Relaxed structures from a DFT study of Al(CH3CH(CH2)CH3) adsorbed on Al/Ir-terminated IrAl(110)

They can include metastable forms and reference structures, such as a clean host or a free molecule. Learned potentials proposed many of the starting structures, and made any amorphous part.

A slab (Al33C4H9Ir32), relaxed in rev-vdW-DF2 with the first 32 atoms held:
78
Lattice="10.4141 0 0 -3.4714 9.8185 0 0 0 25" pbc="T T F"
Ir 0.868 1.227 6
Al 3.471 1.227 6
Ir 6.075 1.227 6
Al 8.678 1.227 6
Al 0 3.682 6
Ir 2.603 3.682 6
Al 5.207 3.682 6
Ir 7.81 3.682 6
Ir -0.868 6.136 6
Al 1.736 6.136 6
Ir 4.339 6.136 6
Al 6.943 6.136 6
Al -1.736 8.591 6
Ir 0.868 8.591 6
Al 3.471 8.591 6
Ir 6.075 8.591 6
Al 0 0 8.126
Ir 2.603 0 8.126
Al 5.207 0 8.126
Ir 7.81 0 8.126
Ir -0.868 2.455 8.126
Al 1.736 2.455 8.126
Ir 4.339 2.455 8.126
Al 6.943 2.455 8.126
Al -1.736 4.909 8.126
Ir 0.868 4.909 8.126
Al 3.471 4.909 8.126
Ir 6.075 4.909 8.126
Ir -2.603 7.364 8.126
Al 0 7.364 8.126
Ir 2.603 7.364 8.126
Al 5.207 7.364 8.126
Ir 0.855 1.241 10.208
Ir 6.088 1.214 10.209
Ir 2.599 3.683 10.198
Ir 7.828 3.674 10.209
Ir -0.865 6.133 10.198
Ir 4.336 6.14 10.198
Ir 0.872 8.589 10.198
Ir 6.057 8.599 10.207
Al 3.472 1.227 10.266
Al 8.678 1.228 10.31
Al 0.007 3.692 10.275
Al 5.204 3.684 10.276
Al 1.736 6.136 10.278
Al 6.943 6.136 10.266
Al -1.731 8.588 10.275
Al 3.463 8.581 10.274
Ir 2.63 0.006 12.274
Ir 4.313 2.449 12.275
Ir 0.866 4.908 12.286
Ir 6.071 4.935 12.275
Ir 7.813 7.337 12.274
Ir 2.604 7.365 12.286
Ir 7.815 0.004 12.368
Ir 9.543 2.449 12.369
Al 6.885 2.495 12.431
Al -3.412 9.776 12.416
Al 3.476 4.905 12.518
Al -0.006 7.367 12.517
Al 5.208 7.378 12.547
Al 5.222 0.007 12.551
Al 1.721 2.448 12.551
Al 8.676 4.892 12.551
Al 8.697 1.212 14.336
H 0.948 0.562 15.522
H 6.195 8.462 15.567
C 8.698 1.218 16.307
C 0.758 0.728 16.599
H 7.681 0.93 16.633
H 8.844 2.267 16.624
C 6.04 8.653 16.644
H 0.937 1.794 16.807
H 5.014 8.341 16.893
C 9.749 0.309 16.976
H 1.508 0.141 17.149
H 6.74 8.003 17.19
H 9.645 0.426 18.073

A slab (Al33C4H9Ir32), relaxed in rev-vdW-DF2 with the first 32 atoms held:
78
Lattice="10.4141 0 0 -3.4714 9.8185 0 0 0 25" pbc="T T F"
Ir 0.868 1.227 6
Al 3.471 1.227 6
Ir 6.075 1.227 6
Al 8.678 1.227 6
Al 0 3.682 6
Ir 2.603 3.682 6
Al 5.207 3.682 6
Ir 7.81 3.682 6
Ir -0.868 6.136 6
Al 1.736 6.136 6
Ir 4.339 6.136 6
Al 6.943 6.136 6
Al -1.736 8.591 6
Ir 0.868 8.591 6
Al 3.471 8.591 6
Ir 6.075 8.591 6
Al 0 0 8.126
Ir 2.603 0 8.126
Al 5.207 0 8.126
Ir 7.81 0 8.126
Ir -0.868 2.455 8.126
Al 1.736 2.455 8.126
Ir 4.339 2.455 8.126
Al 6.943 2.455 8.126
Al -1.736 4.909 8.126
Ir 0.868 4.909 8.126
Al 3.471 4.909 8.126
Ir 6.075 4.909 8.126
Ir -2.603 7.364 8.126
Al 0 7.364 8.126
Ir 2.603 7.364 8.126
Al 5.207 7.364 8.126
Ir 0.865 1.231 10.198
Ir 6.077 1.224 10.198
Ir 2.586 3.69 10.209
Ir 7.815 3.68 10.198
Ir -0.855 6.123 10.209
Ir 4.326 6.15 10.208
Ir 0.885 8.583 10.208
Ir 6.071 8.593 10.197
Al 3.471 1.227 10.266
Al 8.678 1.227 10.277
Al -0.008 3.671 10.275
Al 5.211 3.679 10.276
Al 1.735 6.136 10.31
Al 6.943 6.136 10.266
Al -1.739 8.594 10.276
Al 3.479 8.602 10.275
Ir 2.6 0.027 12.274
Ir 7.81 0 12.285
Ir 4.343 2.428 12.274
Ir -0.868 2.455 12.286
Ir 6.101 4.915 12.274
Ir 7.785 7.358 12.274
Ir 0.871 4.914 12.37
Al 3.531 4.867 12.425
Al -0.058 7.406 12.428
Ir 2.599 7.357 12.368
Al 6.937 2.458 12.519
Al 5.193 7.358 12.544
Al -3.467 9.814 12.519
Al 1.733 9.802 12.548
Al 1.737 2.471 12.552
Al -1.721 4.917 12.552
Al 1.74 6.136 14.336
H 4.425 6.172 15.618
H 3.164 8.438 15.707
C 1.686 6.098 16.305
H 1.579 5.034 16.589
H 0.736 6.584 16.6
C 4.187 6.041 16.689
C 2.959 8.242 16.774
H 4.139 4.959 16.888
C 2.873 6.739 17.046
H 2.018 8.752 17.034
H 5.032 6.455 17.261
H 3.769 8.707 17.357
H 2.707 6.603 18.133

A slab (Al33C4H9Ir32), relaxed in rev-vdW-DF2 with the first 32 atoms held:
78
Lattice="10.4141 0 0 -3.4714 9.8185 0 0 0 25" pbc="T T F"
Ir 0.868 1.227 6
Al 3.471 1.227 6
Ir 6.075 1.227 6
Al 8.678 1.227 6
Al 0 3.682 6
Ir 2.603 3.682 6
Al 5.207 3.682 6
Ir 7.81 3.682 6
Ir -0.868 6.136 6
Al 1.736 6.136 6
Ir 4.339 6.136 6
Al 6.943 6.136 6
Al -1.736 8.591 6
Ir 0.868 8.591 6
Al 3.471 8.591 6
Ir 6.075 8.591 6
Al 0 0 8.126
Ir 2.603 0 8.126
Al 5.207 0 8.126
Ir 7.81 0 8.126
Ir -0.868 2.455 8.126
Al 1.736 2.455 8.126
Ir 4.339 2.455 8.126
Al 6.943 2.455 8.126
Al -1.736 4.909 8.126
Ir 0.868 4.909 8.126
Al 3.471 4.909 8.126
Ir 6.075 4.909 8.126
Ir -2.603 7.364 8.126
Al 0 7.364 8.126
Ir 2.603 7.364 8.126
Al 5.207 7.364 8.126
Ir 0.872 1.226 10.198
Ir 6.057 1.235 10.208
Ir 2.617 3.668 10.209
Ir 7.797 3.696 10.208
Ir -0.872 6.138 10.198
Ir 4.356 6.129 10.209
Ir 0.865 8.595 10.198
Ir 6.078 8.588 10.198
Al 3.464 1.217 10.275
Al 8.683 1.224 10.275
Al 0 3.682 10.266
Al 5.206 3.683 10.311
Al 1.732 6.139 10.276
Al 6.95 6.147 10.275
Al -1.736 8.591 10.278
Al 3.472 8.591 10.266
Ir 2.604 0.001 12.286
Ir -0.841 2.461 12.274
Ir 0.842 4.903 12.275
Ir 2.6 7.39 12.275
Ir 7.81 7.363 12.286
Ir 4.342 9.791 12.274
Al 7.002 2.412 12.419
Ir 4.344 2.46 12.37
Ir 6.072 4.904 12.369
Al 3.413 4.95 12.43
Al 5.208 0.015 12.546
Al 10.409 0.004 12.517
Al 0.005 7.36 12.518
Al 1.751 2.462 12.552
Al 8.664 4.902 12.552
Al 5.205 7.348 12.551
Al 5.22 3.674 14.337
H 7.771 2.731 15.53
H 5.851 1.025 15.641
C 5.214 3.712 16.309
C 7.612 2.94 16.605
H 4.17 3.55 16.636
H 5.477 4.744 16.604
C 5.739 1.26 16.714
H 7.921 3.98 16.789
H 4.688 1.077 16.985
C 6.153 2.705 17.001
H 8.291 2.276 17.161
H 6.366 0.547 17.271
H 6.073 2.865 18.094

A slab (Al33C4H9Ir32), relaxed in rev-vdW-DF2 with the first 32 atoms held:
78
Lattice="10.4141 0 0 -3.4714 9.8185 0 0 0 25" pbc="T T F"
Ir 0.868 1.227 6
Al 3.471 1.227 6
Ir 6.075 1.227 6
Al 8.678 1.227 6
Al 0 3.682 6
Ir 2.603 3.682 6
Al 5.207 3.682 6
Ir 7.81 3.682 6
Ir -0.868 6.136 6
Al 1.736 6.136 6
Ir 4.339 6.136 6
Al 6.943 6.136 6
Al -1.736 8.591 6
Ir 0.868 8.591 6
Al 3.471 8.591 6
Ir 6.075 8.591 6
Al 0 0 8.126
Ir 2.603 0 8.126
Al 5.207 0 8.126
Ir 7.81 0 8.126
Ir -0.868 2.455 8.126
Al 1.736 2.455 8.126
Ir 4.339 2.455 8.126
Al 6.943 2.455 8.126
Al -1.736 4.909 8.126
Ir 0.868 4.909 8.126
Al 3.471 4.909 8.126
Ir 6.075 4.909 8.126
Ir -2.603 7.364 8.126
Al 0 7.364 8.126
Ir 2.603 7.364 8.126
Al 5.207 7.364 8.126
Ir 0.865 1.23 10.198
Ir 6.078 1.223 10.198
Ir 2.586 3.689 10.208
Ir 7.815 3.68 10.198
Ir -0.854 6.122 10.209
Ir 4.326 6.15 10.208
Ir 0.885 8.583 10.209
Ir 6.071 8.592 10.198
Al 3.471 1.227 10.265
Al 8.679 1.227 10.277
Al -0.007 3.671 10.275
Al 5.211 3.679 10.275
Al 1.735 6.136 10.31
Al 6.944 6.136 10.265
Al -1.739 8.593 10.276
Al 3.478 8.602 10.275
Ir 2.601 0.026 12.275
Ir 7.811 -0.001 12.285
Ir 4.342 2.426 12.274
Ir -0.867 2.455 12.286
Ir 6.102 4.915 12.273
Ir 7.785 7.357 12.274
Ir 0.872 4.913 12.37
Al 3.531 4.866 12.42
Al -0.058 7.405 12.429
Ir 2.6 7.356 12.37
Al 6.937 2.458 12.518
Al 5.193 7.357 12.544
Al -3.466 9.814 12.518
Al 1.738 2.47 12.553
Al -1.72 4.916 12.551
Al 1.735 9.801 12.551
Al 1.744 6.129 14.337
H 4.296 5.24 15.472
H 3.865 7.79 15.727
C 1.708 6.074 16.307
C 4.04 5.115 16.542
H 1.229 5.114 16.576
H 1.018 6.868 16.648
H 3.609 4.109 16.665
C 3.678 7.598 16.797
C 3.074 6.207 17.006
H 4.989 5.15 17.098
H 3.002 8.387 17.16
H 4.637 7.7 17.327
H 2.913 6.07 18.093

A slab (Al33C4H9Ir32), relaxed in rev-vdW-DF2 with the first 32 atoms held:
78
Lattice="10.4141 0 0 -3.4714 9.8185 0 0 0 25" pbc="T T F"
Ir 0.868 1.227 6
Al 3.471 1.227 6
Ir 6.075 1.227 6
Al 8.678 1.227 6
Al 0 3.682 6
Ir 2.603 3.682 6
Al 5.207 3.682 6
Ir 7.81 3.682 6
Ir -0.868 6.136 6
Al 1.736 6.136 6
Ir 4.339 6.136 6
Al 6.943 6.136 6
Al -1.736 8.591 6
Ir 0.868 8.591 6
Al 3.471 8.591 6
Ir 6.075 8.591 6
Al 0 0 8.126
Ir 2.603 0 8.126
Al 5.207 0 8.126
Ir 7.81 0 8.126
Ir -0.868 2.455 8.126
Al 1.736 2.455 8.126
Ir 4.339 2.455 8.126
Al 6.943 2.455 8.126
Al -1.736 4.909 8.126
Ir 0.868 4.909 8.126
Al 3.471 4.909 8.126
Ir 6.075 4.909 8.126
Ir -2.603 7.364 8.126
Al 0 7.364 8.126
Ir 2.603 7.364 8.126
Al 5.207 7.364 8.126
Ir 0.865 1.231 10.198
Ir 6.077 1.224 10.198
Ir 2.586 3.69 10.209
Ir 7.815 3.681 10.198
Ir -0.855 6.123 10.208
Ir 4.326 6.15 10.209
Ir 0.886 8.583 10.208
Ir 6.07 8.593 10.198
Al 3.471 1.228 10.265
Al 8.678 1.227 10.277
Al -0.007 3.671 10.275
Al 5.21 3.679 10.276
Al 1.736 6.136 10.31
Al 6.942 6.137 10.265
Al -1.74 8.594 10.276
Al 3.479 8.602 10.275
Ir 2.601 0.028 12.274
Ir 7.81 0 12.286
Ir 4.342 2.428 12.274
Ir -0.868 2.455 12.285
Ir 6.101 4.915 12.274
Ir 7.784 7.357 12.274
Ir 0.871 4.916 12.369
Al 3.53 4.867 12.428
Al -0.059 7.407 12.422
Ir 2.599 7.359 12.37
Al 6.937 2.459 12.518
Al -1.722 4.916 12.544
Al -3.466 9.815 12.518
Al 1.737 2.472 12.551
Al 5.192 7.357 12.552
Al 1.734 9.802 12.553
Al 1.731 6.139 14.337
H -0.816 7.013 15.484
H -0.382 4.462 15.726
C 1.773 6.179 16.307
H 2.464 5.381 16.638
C -0.559 7.133 16.554
H 2.254 7.136 16.583
H -0.13 8.138 16.682
C -0.192 4.649 16.796
C 0.41 6.04 17.01
H -1.508 7.092 17.112
H 0.485 3.859 17.154
H -1.15 4.544 17.328
H 0.574 6.172 18.097
